Relaxed structures from a DFT study of gaseous NF3; name: nitrogen trifluoride

They can include metastable forms and fragments. An ion may have rearranged or come apart. Learned potentials proposed many of the starting structures.

The neutral form of NF3 (3 F and 1 N atoms, singlet), relaxed in ωB97X-D3(BJ):
4
pbc="F F F"
N -0.082 -0.443 -0.01
F -0.915 0.305 0.771
F -0.153 0.208 -1.208
F 1.15 -0.07 0.446

The cation of NF3 (3 F and 1 N atoms, charge +1, doublet), relaxed in ωB97X-D3(BJ):
4
pbc="F F F"
N -0.049 -0.237 -0.021
F -0.934 0.205 0.789
F -0.16 0.225 -1.209
F 1.143 -0.193 0.441

The anion of NF3 (3 F and 1 N atoms, charge -1, doublet), relaxed in ωB97X-D3(BJ):
4
pbc="F F F"
N -0.394 -0.487 0.019
F -0.777 0.428 0.975
F -0.626 0.209 -1.147
F 1.797 -0.15 0.153
